Relaxed structures from a DFT study of an O vacancy near the interface of amorphous Al2O3 on amorphous InGaZn4O7

They can include metastable forms and reference structures, such as a clean host or a free molecule. Learned potentials proposed many of the starting structures, and made any amorphous part.

A periodic cell (Al104Ga22In22O309Zn88), relaxed in HSE06:
545
Lattice="11 11 0 -11 11 0 0 0 25.5228" pbc="T T T"
Zn 3.568 4.389 0.035
Al -7.38 12.346 0.034
Al 3.62 12.344 0.037
Zn 3.572 15.388 0.038
Zn 0.561 1.345 0.185
O -2.434 7.765 0.166
Zn 0.56 12.341 0.197
O -5.484 14.881 0.162
O 5.519 14.881 0.164
O -2.435 18.762 0.168
Al -0.307 4.59 0.325
Al -0.306 15.588 0.327
Zn 2.243 6.975 0.36
Zn -0.477 7.91 0.42
Zn -5.907 8.635 0.362
Zn 5.092 8.633 0.362
Zn 2.246 17.972 0.354
Zn -0.478 18.907 0.42
Ga -4.354 11.5 0.494
Ga 6.645 11.497 0.495
O -3.994 9.731 0.563
O 7.005 9.728 0.566
In -3.421 5.828 0.661
In -3.419 16.827 0.659
O -7.798 8.84 0.765
O 3.204 8.839 0.769
O 3.003 5.613 1.421
O -4.986 7.205 1.414
O 6.016 7.201 1.413
Zn -2.375 13.29 1.418
Zn 8.622 13.293 1.414
O 3.001 16.614 1.421
O -7.04 12.861 1.691
O 3.964 12.856 1.695
O -0.561 1.555 1.826
O -0.56 12.553 1.837
O -3.224 3.976 2.059
O -0.122 4.481 2.107
O 0.874 7.604 2.092
In -3.245 8.456 2.103
In 7.746 8.453 2.106
O -4.129 12.362 2.1
O 6.875 12.354 2.104
O -3.221 14.981 2.057
O -0.124 15.481 2.11
O 0.869 18.604 2.092
In -5.274 14.2 2.26
In 5.726 14.192 2.264
Zn 4.467 6.526 2.377
Zn 4.468 17.523 2.376
O -2.347 6.585 2.542
O -2.337 17.59 2.548
Zn 1.369 5.704 2.57
Zn -8.631 8.902 2.605
Zn 2.375 8.904 2.616
Zn 1.368 16.705 2.569
Zn -0.26 10.898 2.821
Zn 10.716 10.9 2.801
O -1.466 20.361 2.949
O -1.458 9.364 2.95
O -9.318 10.686 3.046
O 1.693 10.685 3.038
Ga -7.941 11.964 3.048
Ga 3.062 11.96 3.055
Zn 0.34 2.802 3.152
Zn 0.341 13.801 3.156
O 4.883 4.882 3.31
O 4.877 15.873 3.306
Zn -0.497 7.704 3.542
Zn -0.51 18.694 3.536
In -2.059 4.828 3.635
O -7.203 7.915 3.617
O 3.803 7.912 3.625
O -4.04 9.58 3.629
O 6.954 9.562 3.647
In -2.059 15.829 3.638
O 2.184 2.451 3.793
O -6.596 11.017 3.844
O 2.187 13.453 3.796
O 4.411 11.017 3.853
Zn -4.689 11.643 3.851
Zn 6.316 11.636 3.856
O 1.964 5.463 4.445
Zn -5.708 8.939 4.438
O -5.45 13.544 4.357
O 5.56 13.54 4.364
O 1.961 16.466 4.445
Zn 5.287 8.932 4.474
In 3.447 3.862 4.627
Ga -2.359 10.004 4.591
Ga 8.639 9.994 4.598
In 3.441 14.865 4.634
O -0.783 3.406 4.679
O -0.784 14.405 4.685
Zn -5.239 5.713 4.835
O -0.722 11.154 4.801
O 10.27 11.153 4.791
Zn -5.246 16.726 4.848
O 0.929 8.374 4.87
O 0.925 19.382 4.863
O -1.036 6.308 5.019
O -1.036 17.305 5.026
Zn 2.617 7.314 5.086
Zn 2.611 18.318 5.077
Zn -9.976 10.328 5.189
O -3.415 5.018 5.282
Zn 1 10.311 5.272
O -3.42 16.021 5.279
O -3.329 11.418 5.354
O 7.667 11.403 5.368
O -4.654 7.366 5.56
O 6.34 7.364 5.611
In 0.391 4.832 5.736
Zn -6.742 11.469 5.73
Zn 4.269 11.486 5.732
In 0.39 15.835 5.741
O -2.075 8.625 5.778
O -2.074 19.616 5.786
Ga -2.878 6.861 5.907
Zn -1.579 12.533 5.95
Ga -2.878 17.855 5.923
Zn 9.415 12.521 5.953
O 4.638 4.638 6.086
O 4.642 15.638 6.086
O -5.913 9.739 6.197
O 5.059 9.736 6.227
O -8.594 11.228 6.213
O 2.423 11.236 6.227
In -4.551 14.218 6.179
In 6.453 14.219 6.186
In -0.26 7.93 6.599
In -0.252 18.943 6.594
O 1.799 3.586 6.688
O 1.805 14.591 6.686
O 3.258 7.72 6.858
Zn -4.369 10.803 6.911
Zn 6.622 10.79 6.922
O 3.241 18.729 6.852
Zn 1.515 1.664 7.043
O -5.627 12.457 7.022
O 5.383 12.454 7.037
Zn 1.521 12.668 7.048
O -2.809 13.458 7.146
O 8.193 13.458 7.147
Zn -5.681 8.129 7.231
Zn 5.353 8.138 7.301
O 0.557 6.159 7.423
O 0.554 17.168 7.424
O 0.748 9.488 7.453
Zn -8.237 9.589 7.459
Zn 2.811 9.586 7.451
O 0.739 20.469 7.5
O -0.3 1.466 7.611
O -0.296 12.471 7.616
O -2.266 6.914 7.731
O -2.287 17.894 7.748
Zn 4.683 5.121 7.971
Zn 4.686 16.12 7.974
Zn 2.33 6.784 8.238
O -4.746 15.042 8.181
O 6.261 15.051 8.188
Zn 2.322 17.79 8.243
O 6.754 9.593 8.438
Ga 1.973 3.841 8.54
O -5.4 6.762 8.542
O -4.236 9.659 8.456
Ga 1.974 14.835 8.541
Zn -1.292 2.86 8.559
O 5.576 6.742 8.618
Zn -6.76 12.189 8.582
Zn 4.25 12.178 8.602
Zn -1.297 13.862 8.567
Zn 0.056 10.824 8.657
Zn 0.035 21.826 8.662
Zn -3.687 5.636 8.839
Zn -4.004 13.371 8.802
Zn 6.997 13.376 8.807
Zn -3.697 16.625 8.834
O -7.167 10.309 8.931
O -8.435 13.129 8.912
O 2.569 13.122 8.912
Zn -0.747 5.721 8.967
O 3.863 10.288 8.958
Zn -0.758 16.726 8.964
O 3.119 5.129 9.123
In -2.675 8.523 9.14
O 3.119 16.126 9.122
In 8.323 8.491 9.177
O 0.401 4.013 9.437
O -2.208 4.472 9.35
O 0.396 15.019 9.426
O -2.217 15.472 9.358
O -1.487 10.128 9.701
O 9.491 10.124 9.703
O 2.333 7.756 9.843
O -5.319 12.425 9.942
O 5.704 12.406 9.941
O 2.345 18.751 9.859
Zn 5.69 10.166 10.088
Zn -5.302 10.25 10.098
O 8.563 13.045 10.088
O -2.454 13.055 10.091
O -0.542 7.121 10.284
O -9.835 10.977 10.275
O 1.188 10.955 10.268
O -0.564 18.137 10.277
O -3.458 7.1 10.417
Zn -5.47 7.285 10.403
Zn 5.512 7.086 10.543
O -3.478 18.073 10.455
In -8.158 9.621 10.697
In 2.859 9.592 10.718
Ga -2.431 11.379 10.824
Ga 8.543 11.368 10.819
In -8.849 12.706 10.988
In 2.161 12.679 10.994
Ga -2.564 3.685 11.115
Ga 1.099 7.259 11.071
Ga -2.589 14.7 11.126
Ga 1.081 18.27 11.067
Zn 3.581 5.179 11.238
O -6.245 8.849 11.245
Zn 3.473 16.103 11.239
O 4.757 8.739 11.261
Zn 0.435 4.409 11.401
Zn -0.21 9.972 11.41
O -3.819 10.389 11.368
O 7.162 10.36 11.357
Ga -5.596 13.492 11.4
Ga 5.419 13.471 11.398
O -4.412 14.938 11.375
O 6.617 14.897 11.365
Zn 0.412 15.399 11.393
Zn -0.226 20.979 11.412
O -7.284 14.236 11.517
O 3.716 14.177 11.509
Zn -2.011 6.959 11.733
O -7.508 11.333 11.816
O 3.508 11.296 11.821
Zn -2.023 17.946 11.76
O -1.381 4.935 11.851
O -6.053 6.146 11.947
O -1.39 15.936 11.854
O 1.761 5.775 12.048
O 1.709 16.776 12.049
O 1.192 19.819 12.049
O 1.205 8.805 12.057
O 0.727 2.655 12.162
O -1.203 11.437 12.168
O 9.757 11.42 12.182
O 0.74 13.656 12.159
O -1.59 8.659 12.652
Zn -4.697 16.402 12.716
O -1.596 19.652 12.664
Zn -4.528 5.303 12.782
O -2.529 2.655 12.905
O -2.541 13.647 12.884
Zn 4.797 7.733 12.976
Zn -6.273 7.852 12.983
Zn -3.253 9.587 13.027
Zn 7.749 9.59 13.03
Ga -0.813 1.966 13.12
O -5.371 12.65 13.136
O 5.645 12.631 13.137
Ga -0.809 12.983 13.126
Al -6.88 11.543 13.422
Al 4.134 11.534 13.423
O -2.994 6.24 13.616
O -3.038 17.228 13.595
Zn 0.02 8.581 13.7
Zn 0.024 19.579 13.702
Zn -1.333 5.278 13.802
Zn -1.373 16.267 13.805
O 3.061 7.516 13.872
O 3.004 18.54 13.886
Al 2.021 6.074 14.038
Al 2.001 17.076 14.033
O -4.661 8.327 14.104
O 6.34 8.327 14.115
Ga 7.12 13.429 14.122
Ga -3.891 13.468 14.108
Zn -6.699 14.264 14.064
Zn 4.31 14.261 14.079
Zn 1.556 2.696 14.163
O 2.726 4.436 14.243
O 0.243 6.675 14.234
Zn 1.571 13.691 14.151
O 2.726 15.436 14.231
O 0.217 17.666 14.232
O -6.774 9.993 14.341
O 4.235 9.993 14.346
O -7.819 12.669 14.282
O 3.194 12.667 14.273
O -4.835 15.112 14.307
O 6.185 15.072 14.342
O 0.187 1.245 14.423
O -0.441 3.747 14.407
O 0.202 12.244 14.416
O -0.475 14.729 14.396
O -3.784 10.632 14.614
O 7.214 10.635 14.618
O 1.256 9.623 14.836
Al 2.877 8.916 14.933
O 1.239 20.633 14.852
Al -3.434 7.319 14.974
Al -8.144 8.925 14.952
Al -3.43 18.306 14.966
Al -5.208 9.764 15.255
Al 5.79 9.765 15.262
Al -10.635 11.006 15.568
Al 0.381 10.999 15.554
O -1.965 7.837 15.842
O -3.211 12.898 15.754
O 7.799 12.888 15.774
O -1.961 18.824 15.841
O 4.347 5.695 16.015
O 1.835 6.019 15.995
O -1.279 10.431 15.957
O 9.712 10.421 15.969
Al -2.869 11.192 15.973
Al 8.124 11.18 15.991
Al -5.106 15.783 16.044
O 4.341 16.692 16.013
O 1.816 17.008 15.988
Al -0.229 3.792 16.123
Al 0.202 6.718 16.059
Al -0.242 14.776 16.111
Al 2.957 15.444 16.145
Al 5.892 15.78 16.059
Al 0.182 17.708 16.053
Al 2.971 4.438 16.151
O -4.195 6.38 16.228
O -6.404 14.246 16.152
O 4.589 14.247 16.161
O -4.181 17.377 16.236
O 1.5 3.265 16.27
O 1.492 14.26 16.257
O -0.889 5.435 16.596
O -7.823 8.41 16.595
O 3.184 8.412 16.584
O -5.671 11.165 16.556
O 5.332 11.168 16.563
O -0.905 16.418 16.583
O -4.644 8.901 16.701
O 6.356 8.903 16.707
O -3.601 4.164 16.974
Al -1.271 8.973 16.965
O -3.607 15.156 16.963
Al -1.274 19.96 16.969
O 0.331 8.2 17.064
O 0.923 11.539 17.053
O -10.098 11.555 17.066
Al -6.159 12.786 17.108
Al 4.842 12.788 17.116
O 0.325 19.184 17.071
O -1.151 2.894 17.25
O -1.153 13.871 17.242
Al 3.504 6.495 17.406
Al 3.507 17.494 17.408
Al 1.62 2.008 17.539
Al -2.446 5.368 17.546
Al 1.62 13.003 17.529
Al -3.041 13.538 17.518
Al 7.964 13.545 17.524
Al -2.466 16.373 17.531
O -3.262 11.018 17.718
O 7.735 11.008 17.733
Al -4.583 7.457 17.792
Al 6.415 7.461 17.797
Al 1.925 8.658 17.823
Al 1.915 19.645 17.834
O 3.07 4.73 17.935
O -7.712 12.535 17.941
O 3.287 12.538 17.945
O 3.063 15.73 17.93
Al -4.917 10.246 17.972
Al 6.08 10.247 17.982
O -4.833 13.341 18.203
O 6.17 13.346 18.208
O -5.982 6.563 18.438
O 5.015 6.568 18.438
O -3.222 6.598 18.563
O 2.413 7.202 18.623
O -3.225 17.6 18.567
O 2.415 18.192 18.628
O -1.519 9.436 18.665
O -1.518 20.43 18.669
O -8.789 10.035 18.833
O 2.217 10.036 18.838
O 1.094 2.948 18.931
O 1.089 13.944 18.92
Al -0.803 3.078 19.104
O -1.834 4.579 19.102
O -5.011 8.823 19.077
O 5.985 8.824 19.083
O -2.216 12.903 19.085
O 8.792 12.899 19.082
Al -0.807 14.077 19.097
O -1.839 15.577 19.085
Al -2.062 11.144 19.233
Al 8.939 11.139 19.236
Al -7.672 11.335 19.243
Al 3.328 11.341 19.249
O -5.913 11.13 19.319
O 5.087 11.135 19.325
Al 2.511 4.191 19.49
Al 2.506 15.184 19.482
Al -5.261 14.101 19.715
Al 5.737 14.102 19.721
O -4.551 15.695 20.05
O -4.552 4.696 20.054
O 1.137 5.298 20.073
Al -5.811 5.936 20.078
Al 5.189 5.935 20.076
O 0.727 8.414 20.149
Al -0.999 8.512 20.061
O -7.056 14.111 20.104
O 3.941 14.112 20.104
O 1.14 16.29 20.075
Al -2.819 16.627 20.145
O 0.731 19.411 20.147
Al -0.995 19.506 20.063
Al -2.823 5.631 20.15
Al 2.026 6.963 20.332
O -0.327 11.254 20.257
O 10.673 11.252 20.261
Al 2.033 17.955 20.335
Al -9.822 10.145 20.418
Al 1.179 10.146 20.419
O -1.676 7.006 20.461
O -1.669 17.999 20.462
O 3.571 5.579 20.635
Al -5.95 8.643 20.567
Al 5.046 8.643 20.571
O -3.243 10.812 20.552
O 7.757 10.813 20.556
O 3.572 16.58 20.638
O -8.552 11.417 20.782
O 2.445 11.422 20.785
O -0.47 3.029 20.942
Al -4.895 11.346 20.851
Al 6.105 11.348 20.86
O -0.468 14.028 20.936
O -7.679 8.332 20.974
O 3.317 8.333 20.975
O -5.095 13.068 21.139
O 5.901 13.071 21.144
O -5.141 7.158 21.189
O 5.857 7.156 21.189
Al 0.569 4.361 21.421
Al 0.574 15.354 21.423
O -1.482 9.192 21.642
O -1.481 20.188 21.642
Al -0.253 1.427 21.665
O -5.697 9.988 21.655
O 5.301 9.988 21.658
Al -0.253 12.427 21.662
Al -6.737 13.632 21.842
Al 4.254 13.635 21.844
O 2.187 3.764 22.038
O -2.626 5.551 22.02
O 2.192 14.758 22.043
O -2.625 16.546 22.017
O 1.84 6.641 22.135
O 1.84 17.639 22.136
Al -1.971 7.3 22.185
Al -2.592 10.493 22.221
Al 8.409 10.491 22.223
Al -1.972 18.295 22.185
O -10.052 10.077 22.354
O 0.947 10.08 22.355
Al 3.284 5.333 22.503
O -1.762 12.131 22.52
O 9.239 12.129 22.524
Al 3.286 16.333 22.506
Al -8.649 11.32 22.572
Al 2.349 11.322 22.576
Al -8.015 8.066 22.742
Al 2.984 8.065 22.743
O -7.039 12.148 22.762
O 3.958 12.149 22.766
O -6.284 15.078 22.817
O 4.716 15.079 22.819
O 1.071 1.618 22.924
O 1.068 12.62 22.925
O -0.215 4.819 22.957
O -3.364 7.931 23.009
O 7.636 7.927 23.009
O -4.158 11.326 22.991
O 6.84 11.326 22.989
O -0.212 15.813 22.958
Al -5.021 7.214 23.081
Al 5.979 7.212 23.08
O -6.783 6.823 23.159
O 4.216 6.822 23.158
Al -2.045 4.59 23.338
O -0.559 7.496 23.263
Al -2.044 15.587 23.337
O -0.56 18.491 23.263
Al -0.383 9.31 23.362
Al -5.929 10.568 23.377
Al 5.069 10.567 23.379
O -3.441 14.38 23.4
O 7.56 14.382 23.4
Al -0.383 20.307 23.361
O -7.741 9.848 23.476
O 3.258 9.847 23.478
Al -3.096 12.66 23.546
Al 7.903 12.661 23.545
Al 0.823 6.359 23.646
Al 0.823 17.356 23.646
Al 1.648 3.267 23.763
Al 1.648 14.264 23.768
O -2.034 9.949 23.886
O 8.965 9.945 23.886
Al -4.956 15.215 24.001
Al 6.044 15.216 24.002
O 2.28 5.089 24.081
O -5.244 8.868 24.08
O 5.758 8.866 24.081
O 2.281 16.089 24.083
O -4.46 5.876 24.213
O 1.944 7.868 24.212
O -4.46 16.875 24.212
O 1.943 18.869 24.21
Al -3.297 8.892 24.546
Al 7.702 8.888 24.546
O -7.989 13.733 24.76
O 3.013 13.733 24.764
Al -8.879 9.571 24.992
Al 2.122 9.57 24.995
O 0.391 3.166 25.085
O -1.921 4.749 25.118
O 0.302 9.536 25.071
O -5.95 11.413 25.074
O 5.049 11.411 25.076
O 0.392 14.163 25.092
O -1.919 15.748 25.117
O 0.301 20.535 25.07
O -2.979 12.474 25.269
O 8.016 12.473 25.268
O 0.349 6.157 25.413
O 0.35 17.155 25.414
O -8.824 11.318 25.498
O 2.176 11.319 25.495
